Relaxed surfaces of NiMn2TiO6 (R-3)

Miller indices refer to the conventional cell with roughly a = 5.0 Å, c = 27.9 Å. A slab's termination, or an adsorbate's site, needn't be the most stable one. Unless it was free, the lattice is the bulk crystal's, which may come from another functional.

A (01-18) slab with O2H added as an adsorbate (1 H, 12 Mn, 6 Ni, 38 O and 6 Ti atoms, net moment 39 μB), relaxed in r2SCAN+U with the first 18 atoms held:
63
Lattice="5.0398 0 0 0 14.8897 0 0 0 22.6537" pbc="T T F"
O 4.016 5.667 6.105
O 4.08 13.027 6.334
O 1.693 4.587 6.743
O 3.062 8.338 6.827
O 3.186 0.785 6.862
O 1.665 12.089 6.972
Mn 2.532 2.714 7.122
Ti 2.659 6.548 7.061
Mn 2.587 13.859 7.08
Ti 0.071 5.043 7.399
Ni 2.528 10.399 7.364
Mn 4.94 8.679 7.552
O 0.851 6.876 7.716
Mn 0.036 12.556 7.727
Ni 4.865 1.144 7.757
O 4.417 3.262 7.849
O 4.394 10.739 7.918
O 0.814 14.308 7.94
O 3.507 5.996 8.601
O 1.496 2.071 8.836
O 1.52 9.602 8.862
O 3.65 13.373 8.859
O 0.789 4.838 9.485
O 4.161 8.679 9.6
O 0.762 12.154 9.601
O 4.195 1.189 9.661
Ti 0.034 3.121 9.78
Ni 5.006 6.859 9.783
Mn 0.011 10.419 9.755
Mn 0.031 14.137 9.876
Mn 2.5 5.388 10.25
Ti 2.482 1.53 10.36
Mn 2.497 9.131 10.44
Ni 2.539 12.685 10.388
O 3.358 3.504 10.479
O 1.752 7.365 10.569
O 3.372 10.853 10.575
O 1.737 14.719 10.655
O 1.022 2.598 11.307
O 3.891 6.164 11.293
O 0.969 9.923 11.326
O 4.066 13.606 11.534
O 1.692 5.231 12.217
O 3.106 8.787 12.245
O 3.146 1.424 12.296
Ni 2.694 3.504 12.387
Mn 2.421 7.032 12.362
O 1.7 12.689 12.435
Mn 2.612 10.837 12.64
Ti 2.471 14.514 12.748
Mn 5.036 1.938 13.026
Mn 5.004 5.662 13.033
Ni 0.122 9.333 13.042
O 0.813 7.447 13.124
Ti 4.925 13.05 13.073
O 4.387 3.879 13.272
O 4.508 11.29 13.252
O 0.847 0.093 13.402
O 3.434 6.475 13.859
O 3.566 13.927 14.042
H 3.701 7.24 14.47
O 4.832 9.302 14.885
O 4.131 8.369 15.437

A (01-18) slab with O2H added as an adsorbate (1 H, 12 Mn, 6 Ni, 38 O and 6 Ti atoms, net moment 37 μB), relaxed in r2SCAN+U with the first 18 atoms held:
63
Lattice="5.0398 0 0 0 14.8897 0 0 0 22.6537" pbc="T T F"
O 4.016 5.667 6.105
O 4.08 13.027 6.334
O 1.693 4.587 6.743
O 3.062 8.338 6.827
O 3.186 0.785 6.862
O 1.665 12.089 6.972
Mn 2.532 2.714 7.122
Ti 2.659 6.548 7.061
Mn 2.587 13.859 7.08
Ti 0.071 5.043 7.399
Ni 2.528 10.399 7.364
Mn 4.94 8.679 7.552
O 0.851 6.876 7.716
Mn 0.036 12.556 7.727
Ni 4.865 1.144 7.757
O 4.417 3.262 7.849
O 4.394 10.739 7.918
O 0.814 14.308 7.94
O 3.506 5.999 8.601
O 1.493 2.072 8.832
O 1.521 9.599 8.865
O 3.648 13.373 8.857
O 0.788 4.841 9.484
O 4.163 8.68 9.604
O 0.76 12.153 9.6
O 4.192 1.188 9.657
Ti 0.033 3.121 9.78
Ni 5.01 6.854 9.782
Mn 0.011 10.423 9.755
Mn 0.024 14.139 9.879
Mn 2.5 5.389 10.251
Ti 2.48 1.531 10.356
Mn 2.497 9.13 10.438
Ni 2.535 12.695 10.387
O 3.357 3.501 10.476
O 1.75 7.369 10.582
O 3.371 10.856 10.573
O 1.728 14.722 10.651
O 1.016 2.596 11.304
O 3.898 6.16 11.297
O 0.972 9.921 11.332
O 4.05 13.611 11.531
O 1.7 5.217 12.209
O 3.14 1.427 12.286
O 3.123 8.79 12.26
Ni 2.694 3.491 12.385
Mn 2.431 7.002 12.381
O 1.672 12.704 12.433
Mn 2.577 10.872 12.626
Ti 2.45 14.526 12.747
Mn 5.029 1.936 13.032
Mn 5.005 5.635 13.038
Ni 4.982 9.197 12.969
Ti 4.897 13.055 13.082
O 0.83 7.386 13.167
O 4.381 3.862 13.277
O 4.448 11.317 13.261
O 0.835 0.109 13.41
O 3.453 6.468 13.85
O 3.544 13.952 14.043
H 3.697 7.22 14.57
O 4.527 9.22 14.895
O 4.021 8.19 15.514

A (01-18) slab with O2H added as an adsorbate (1 H, 12 Mn, 6 Ni, 38 O and 6 Ti atoms, net moment 38.3 μB), relaxed in r2SCAN+U with the first 18 atoms held:
63
Lattice="5.0398 0 0 0 14.8897 0 0 0 22.6537" pbc="T T F"
O 4.016 5.667 6.105
O 4.08 13.027 6.334
O 1.693 4.587 6.743
O 3.062 8.338 6.827
O 3.186 0.785 6.862
O 1.665 12.089 6.972
Mn 2.532 2.714 7.122
Ti 2.659 6.548 7.061
Mn 2.587 13.859 7.08
Ti 0.071 5.043 7.399
Ni 2.528 10.399 7.364
Mn 4.94 8.679 7.552
O 0.851 6.876 7.716
Mn 0.036 12.556 7.727
Ni 4.865 1.144 7.757
O 4.417 3.262 7.849
O 4.394 10.739 7.918
O 0.814 14.308 7.94
O 3.522 6.041 8.585
O 1.5 2.07 8.84
O 1.524 9.602 8.872
O 3.649 13.375 8.859
O 0.687 4.843 9.484
O 4.165 8.696 9.619
O 0.758 12.165 9.6
O 4.191 1.158 9.662
Mn 0.009 10.435 9.75
Ti 0.032 3.127 9.777
Ni 4.994 6.858 9.821
Mn 0.023 14.144 9.884
Mn 2.505 5.339 10.213
Ti 2.484 1.538 10.362
Mn 2.499 9.139 10.442
Ni 2.531 12.709 10.383
O 3.365 3.451 10.509
O 1.76 7.391 10.611
O 3.377 10.875 10.572
O 1.726 14.716 10.671
O 1.026 2.597 11.314
O 0.977 9.942 11.331
O 3.925 6.234 11.398
O 4.045 13.589 11.552
O 3.134 1.41 12.32
O 1.689 5.237 12.267
O 3.135 8.814 12.299
Ni 2.692 3.51 12.404
Mn 2.435 7.01 12.37
O 1.662 12.694 12.44
Mn 2.599 10.894 12.605
Ti 2.445 14.522 12.759
Ni 5.018 9.217 12.909
Mn 5.031 1.936 13.018
Mn 5.019 5.649 13.079
Ti 4.894 13.046 13.09
O 0.824 7.438 13.204
O 4.39 3.868 13.301
O 4.473 11.27 13.294
O 0.82 0.081 13.422
O 3.393 6.417 13.932
O 3.534 13.912 14.058
H 3.578 7.086 14.61
O 4.684 9.273 15.047
O 4.343 8.319 15.765

A (01-18) slab with O2H added as an adsorbate (1 H, 12 Mn, 6 Ni, 38 O and 6 Ti atoms, net moment 38.3 μB), relaxed in r2SCAN+U with the first 18 atoms held:
63
Lattice="5.0398 0 0 0 14.8897 0 0 0 22.6537" pbc="T T F"
O 4.016 5.667 6.105
O 4.08 13.027 6.334
O 1.693 4.587 6.743
O 3.062 8.338 6.827
O 3.186 0.785 6.862
O 1.665 12.089 6.972
Mn 2.532 2.714 7.122
Ti 2.659 6.548 7.061
Mn 2.587 13.859 7.08
Ti 0.071 5.043 7.399
Ni 2.528 10.399 7.364
Mn 4.94 8.679 7.552
O 0.851 6.876 7.716
Mn 0.036 12.556 7.727
Ni 4.865 1.144 7.757
O 4.417 3.262 7.849
O 4.394 10.739 7.918
O 0.814 14.308 7.94
O 3.521 6.039 8.586
O 1.5 2.069 8.839
O 1.524 9.602 8.872
O 3.649 13.376 8.859
O 0.693 4.843 9.483
O 4.165 8.695 9.619
O 0.759 12.164 9.6
O 4.191 1.16 9.661
Ti 0.031 3.127 9.776
Ni 4.995 6.858 9.819
Mn 0.009 10.434 9.75
Mn 0.023 14.145 9.883
Mn 2.504 5.343 10.215
Ti 2.483 1.538 10.361
Mn 2.5 9.139 10.443
Ni 2.532 12.708 10.382
O 3.365 3.455 10.506
O 1.76 7.39 10.61
O 3.376 10.874 10.572
O 1.726 14.717 10.67
O 1.025 2.597 11.313
O 0.977 9.941 11.332
O 3.924 6.23 11.393
O 4.045 13.592 11.549
O 3.134 1.412 12.317
O 1.688 5.236 12.264
O 3.134 8.813 12.299
Ni 2.692 3.509 12.402
Mn 2.435 7.009 12.371
O 1.663 12.697 12.44
Mn 2.597 10.894 12.605
Ti 2.445 14.524 12.757
Ni 5.015 9.217 12.914
Mn 5.031 1.938 13.018
Mn 5.018 5.648 13.076
Ti 4.894 13.048 13.088
O 0.825 7.435 13.201
O 4.389 3.868 13.299
O 4.471 11.275 13.29
O 0.821 0.085 13.421
O 3.396 6.42 13.927
O 3.535 13.917 14.056
H 3.579 7.096 14.6
O 4.679 9.274 15.027
O 4.248 8.342 15.733

A (01-18) slab with O2H added as an adsorbate (1 H, 12 Mn, 6 Ni, 38 O and 6 Ti atoms, net moment 35 μB), relaxed in r2SCAN+U with the first 18 atoms held:
63
Lattice="5.0398 0 0 0 14.8897 0 0 0 22.6537" pbc="T T F"
O 4.016 5.667 6.105
O 4.08 13.027 6.334
O 1.693 4.587 6.743
O 3.062 8.338 6.827
O 3.186 0.785 6.862
O 1.665 12.089 6.972
Mn 2.532 2.714 7.122
Ti 2.659 6.548 7.061
Mn 2.587 13.859 7.08
Ti 0.071 5.043 7.399
Ni 2.528 10.399 7.364
Mn 4.94 8.679 7.552
O 0.851 6.876 7.716
Mn 0.036 12.556 7.727
Ni 4.865 1.144 7.757
O 4.417 3.262 7.849
O 4.394 10.739 7.918
O 0.814 14.308 7.94
O 3.505 5.995 8.6
O 1.494 2.067 8.837
O 1.517 9.603 8.859
O 3.647 13.377 8.858
O 0.787 4.837 9.483
O 4.162 8.683 9.596
O 0.756 12.16 9.601
O 4.192 1.177 9.663
Ti 0.033 3.126 9.783
Ni 5.018 6.857 9.775
Mn 0.007 10.426 9.751
Mn 0.021 14.14 9.884
Mn 2.497 5.4 10.258
Ti 2.48 1.535 10.362
Mn 2.494 9.115 10.426
Ni 2.531 12.696 10.38
O 3.358 3.491 10.483
O 1.756 7.371 10.561
O 3.372 10.862 10.566
O 1.726 14.719 10.665
O 1.016 2.597 11.308
O 3.912 6.161 11.288
O 0.973 9.924 11.332
O 4.042 13.582 11.546
O 1.706 5.228 12.214
O 3.143 8.795 12.217
O 3.135 1.415 12.3
Ni 2.691 3.508 12.394
Mn 2.478 6.991 12.406
O 1.659 12.694 12.446
Mn 2.593 10.869 12.6
Ti 2.44 14.523 12.755
Ni 4.993 9.164 12.914
Mn 5.023 1.954 13.029
Mn 4.986 5.689 13.061
Ti 4.888 13.037 13.089
O 0.872 7.419 13.173
O 4.369 3.88 13.298
O 4.455 11.279 13.323
O 0.823 0.1 13.419
O 3.479 6.513 13.82
O 3.535 13.929 14.055
O 4.061 8.778 14.664
O 4.89 8.614 15.723
H 4.267 8.411 16.441

A (01-18) slab (12 Mn, 6 Ni, 36 O and 6 Ti atoms, net moment 36 μB), relaxed in r2SCAN+U with the first 18 atoms held:
60
Lattice="5.0398 0 0 0 14.8897 0 0 0 22.6537" pbc="T T F"
O 4.016 5.667 6.105
O 4.08 13.027 6.334
O 1.693 4.587 6.743
O 3.062 8.338 6.827
O 3.186 0.785 6.862
O 1.665 12.089 6.972
Mn 2.532 2.714 7.122
Ti 2.659 6.548 7.061
Mn 2.587 13.859 7.08
Ti 0.071 5.043 7.399
Ni 2.528 10.399 7.364
Mn 4.94 8.679 7.552
O 0.851 6.876 7.716
Mn 0.036 12.556 7.727
Ni 4.865 1.144 7.757
O 4.417 3.262 7.849
O 4.394 10.739 7.918
O 0.814 14.308 7.94
O 3.5 5.997 8.604
O 1.494 2.066 8.843
O 1.519 9.6 8.851
O 3.647 13.377 8.858
O 0.779 4.838 9.488
O 4.167 8.684 9.597
O 0.759 12.161 9.593
O 4.191 1.174 9.667
Mn 0.009 10.431 9.737
Ti 0.029 3.126 9.789
Ni 5.014 6.856 9.779
Mn 0.021 14.139 9.889
Mn 2.487 5.409 10.268
Ti 2.478 1.534 10.369
Mn 2.499 9.115 10.42
Ni 2.533 12.691 10.377
O 3.355 3.488 10.49
O 1.749 7.384 10.564
O 3.38 10.863 10.558
O 1.729 14.711 10.668
O 1.013 2.594 11.314
O 3.9 6.17 11.299
O 0.988 9.945 11.306
O 4.048 13.552 11.551
O 1.692 5.241 12.223
O 3.153 8.808 12.238
O 3.13 1.397 12.308
Ni 2.681 3.516 12.401
Mn 2.471 6.991 12.431
O 1.657 12.674 12.439
Mn 2.608 10.869 12.603
Ni 5.019 9.148 12.793
Ti 2.438 14.505 12.757
Mn 5.016 1.945 13.036
Mn 4.96 5.689 13.079
Ti 4.888 12.999 13.094
O 0.843 7.459 13.186
O 4.36 3.872 13.296
O 4.483 11.209 13.33
O 0.816 0.071 13.412
O 3.468 6.523 13.824
O 3.533 13.883 14.051
